Relaxed crystal structures

BiGeSe4 (P63/mmc), relaxed in r2SCAN+rVV10:
{"group": "P6_3/mmc", "cell": {"a": 3.696, "c": 25.685}, "sites": [["Bi", "2c", "1/3", "2/3", 0.25], ["Ge", "2a", 0, 0, 0], ["Se", "4e", 0, 0, 0.1746], ["Se", "4f", "1/3", "2/3", 0.5573]]}

BiGeSe4 (P-1), relaxed in r2SCAN+rVV10:
{"group": "P-1", "cell": {"a": 6.925, "b": 7.065, "c": 7.249, "alpha": 106.89, "beta": 87.81, "gamma": 86.01}, "sites": [["Bi", "2i", 0.2845, 0.7836, 0.0187], ["Ge", "2i", 0.7756, 0.7874, 0.2027], ["Se", "2i", 0.907, 0.7173, 0.8828], ["Se", "2i", 0.0332, 0.8252, 0.4254], ["Se", "2i", 0.5707, 0.0813, 0.2812], ["Se", "2i", 0.5695, 0.5613, 0.2645]]}

BiGeSe4 (P2/c), relaxed in r2SCAN+rVV10:
{"group": "P2/c", "cell": {"a": 7.092, "b": 6.847, "c": 14.666, "beta": 106.01}, "sites": [["Bi", "4g", 0.7638, 0.2893, 0.0055], ["Ge", "4g", 0.7911, 0.789, 0.1018], ["Se", "4g", 0.7125, 0.8979, 0.9432], ["Se", "4g", 0.8302, 0.057, 0.2151], ["Se", "4g", 0.0735, 0.5931, 0.1379], ["Se", "4g", 0.5573, 0.576, 0.133]]}

BiGeSe4 (P21/c), relaxed in r2SCAN+rVV10:
{"group": "P2_1/n", "cell": {"a": 12.379, "b": 8.719, "c": 6.515, "beta": 86.16}, "sites": [["Bi", "4e", 0.2426, 0.0971, 0.2808], ["Ge", "4e", 0.167, 0.3413, 0.6882], ["Se", "4e", 0.0702, 0.5701, 0.5736], ["Se", "4e", 0.0797, 0.1179, 0.5999], ["Se", "4e", 0.1369, 0.357, 0.047], ["Se", "4e", 0.3411, 0.3348, 0.5123]]}

BiGeSe4 (P3), relaxed in r2SCAN+rVV10:
{"group": "P3", "cell": {"a": 7.188, "c": 42.597}, "sites": [["Se", "3d", 0.336, -0.0018, 0], ["Bi", "3d", 0.6654, -0.0005, 0.0364], ["Se", "1a", 0, 0, 0.0822], ["Se", "1b", "1/3", "2/3", 0.0814], ["Se", "1c", "2/3", "1/3", 0.0815], ["Bi", "3d", 0.3322, 0.0003, 0.1271], ["Se", "3d", 0.6671, 0.0001, 0.1635], ["Se", "1a", 0, 0, 0.229], ["Se", "1b", "1/3", "2/3", 0.229], ["Se", "1c", "2/3", "1/3", 0.2289], ["Bi", "3d", 0.3334, 0.0002, 0.2654], ["Se", "3d", 0.6665, -0.0021, 0.3107], ["Bi", "1a", 0, 0, 0.3564], ["Bi", "1b", "1/3", "2/3", 0.3562], ["Bi", "1c", "2/3", "1/3", 0.3557], ["Se", "3d", 0.3368, 0.0036, 0.3924], ["Se", "3d", 0.1721, 0.3329, 0.4709], ["Se", "1c", "2/3", "1/3", 0.4706], ["Ge", "1a", 0, 0, 0.5061], ["Ge", "3d", 0.4996, 0.0002, 0.5058], ["Se", "3d", 0.3339, 0.1646, 0.5409], ["Se", "1b", "1/3", "2/3", 0.5408], ["Se", "3d", 0.1672, 0.3336, 0.6153], ["Se", "1c", "2/3", "1/3", 0.6153], ["Ge", "1a", 0, 0, 0.6502], ["Ge", "3d", 0.5, 0, 0.6503], ["Se", "3d", 0.3332, 0.1669, 0.6853], ["Se", "1b", "1/3", "2/3", 0.6853], ["Se", "3d", 0.1638, 0.3323, 0.76], ["Se", "1c", "2/3", "1/3", 0.7593], ["Ge", "1a", 0, 0, 0.7954], ["Ge", "3d", 0.5001, 0.0015, 0.7946], ["Se", "3d", 0.3369, 0.1742, 0.8299], ["Se", "1b", "1/3", "2/3", 0.8299], ["Se", "3d", 0.104, 0.3315, 0.9026], ["Se", "3d", 0.3312, 0.2287, 0.9267]]}

BiGeSe4 (P21212), relaxed in r2SCAN+rVV10:
{"group": "P2_12_12", "cell": {"a": 7.097, "b": 14.113, "c": 6.849}, "sites": [["Bi", "4c", 0.8632, 0.7556, 0.2881], ["Ge", "4c", 0.8793, 0.8528, 0.7875], ["Se", "4c", 0.9094, 0.6949, 0.8969], ["Se", "4c", 0.8495, 0.9661, 0.0544], ["Se", "4c", 0.1329, 0.8907, 0.5839], ["Se", "4c", 0.6181, 0.88, 0.584]]}

BiGeSe4 (C2/m), relaxed in r2SCAN+rVV10:
{"group": "C2/m", "cell": {"a": 13.372, "b": 3.884, "c": 14.845, "beta": 112.99}, "sites": [["Bi", "4i", 0.8739, 0.5, 0.6025], ["Ge", "4i", 0.05, 0, 0.8384], ["Se", "4i", 0.8451, 0, 0.4491], ["Se", "4i", 0.8624, 0, 0.7484], ["Se", "4i", 0.1329, 0.5, 0.7936], ["Se", "4i", 0.0927, 0, 1.0089]]}

Ge2Se5 (C2/c), no spin, relaxed in r2SCAN+rVV10:
{"group": "C2/c", "cell": {"a": 9.84, "b": 7.082, "c": 13.087, "beta": 107.48}, "sites": [["Ge", "8f", 0.0157, 0.049, 0.1173], ["Se", "4e", 0, 0.8303, 0.25], ["Se", "8f", 0.0815, 0.3466, 0.2002], ["Se", "8f", 0.1904, -0.0355, 0.0353]]}

BiGeSe4 (C2/c), relaxed in r2SCAN+rVV10:
{"group": "C2/c", "cell": {"a": 9.345, "b": 10.437, "c": 15.605, "beta": 106.21}, "sites": [["Bi", "8f", -0.0021, 0.2889, 0.002], ["Ge", "8f", 0.8309, 0.0054, 0.0953], ["Se", "8f", 0.7947, 0.0803, 0.9478], ["Se", "8f", 0.0453, 0.1156, 0.1868], ["Se", "8f", 0.8509, 0.7847, 0.1212], ["Se", "8f", 0.616, 0.0508, 0.14]]}

BiGeSe4 (P-1), relaxed in r2SCAN+rVV10:
{"group": "P-1", "cell": {"a": 8.107, "b": 7.327, "c": 7.481, "alpha": 79.96, "beta": 55.95, "gamma": 79.02}, "sites": [["Bi", "2i", 0.1413, 0.265, 0.2982], ["Ge", "2i", 0.8746, 0.9115, 0.2459], ["Se", "2i", 0.2268, -0.037, -0.0007], ["Se", "2i", 0.7134, 0.0817, 0.5498], ["Se", "2i", 0.8116, 0.6031, 0.397], ["Se", "2i", 0.5507, 0.5863, 0.0768]]}

BiGeSe4 (P21/c), relaxed in r2SCAN+rVV10:
{"group": "P2_1/n", "cell": {"a": 7.232, "b": 14.546, "c": 7.712, "beta": 118.96}, "sites": [["Bi", "4e", 0.8704, 0.1217, 0.0525], ["Ge", "4e", 0.775, 0.885, 0.168], ["Se", "4e", 0.6827, 0.9581, 0.8595], ["Se", "4e", 0.8087, 0.0045, 0.4013], ["Se", "4e", 0.0978, 0.8107, 0.26], ["Se", "4e", 0.5078, 0.7803, 0.126]]}

BiGeSe4 (P21/c), relaxed in r2SCAN+rVV10:
{"group": "P2_1/c", "cell": {"a": 7.331, "b": 15.237, "c": 7.363, "beta": 119.55}, "sites": [["Bi", "4e", 0.8557, 0.1228, 0.0592], ["Ge", "4e", 0.7589, 0.893, 0.1483], ["Se", "4e", 0.6821, 0.968, 0.8366], ["Se", "4e", 0.8084, 0.0079, 0.3992], ["Se", "4e", 0.0801, 0.8187, 0.2669], ["Se", "4e", 0.516, 0.7891, 0.1209]]}

BiGeSe4 (P21/c), relaxed in r2SCAN+rVV10:
{"group": "P2_1/c", "cell": {"a": 6.888, "b": 7.098, "c": 14.005, "beta": 85.36}, "sites": [["Bi", "4e", 0.2843, 0.8665, 0.7574], ["Ge", "4e", 0.7687, 0.8842, 0.8527], ["Se", "4e", 0.9069, 0.9172, 0.694], ["Se", "4e", 0.0173, 0.848, 0.9643], ["Se", "4e", 0.5645, 0.1396, 0.8931], ["Se", "4e", 0.563, 0.623, 0.8801]]}

BiGeSe4 (Pbcn), relaxed in r2SCAN+rVV10:
{"group": "Pbcn", "cell": {"a": 11.393, "b": 6.937, "c": 16.844}, "sites": [["Bi", "8d", 0.134, 0.1773, 0.0771], ["Ge", "8d", 0.0421, 0.2958, 0.6214], ["Se", "8d", 0.05, 0.4342, 0.3112], ["Se", "8d", 0.0974, 0.0624, 0.911], ["Se", "8d", 0.1436, 0.4152, 0.5072], ["Se", "8d", 0.1868, 0.1324, 0.6932]]}
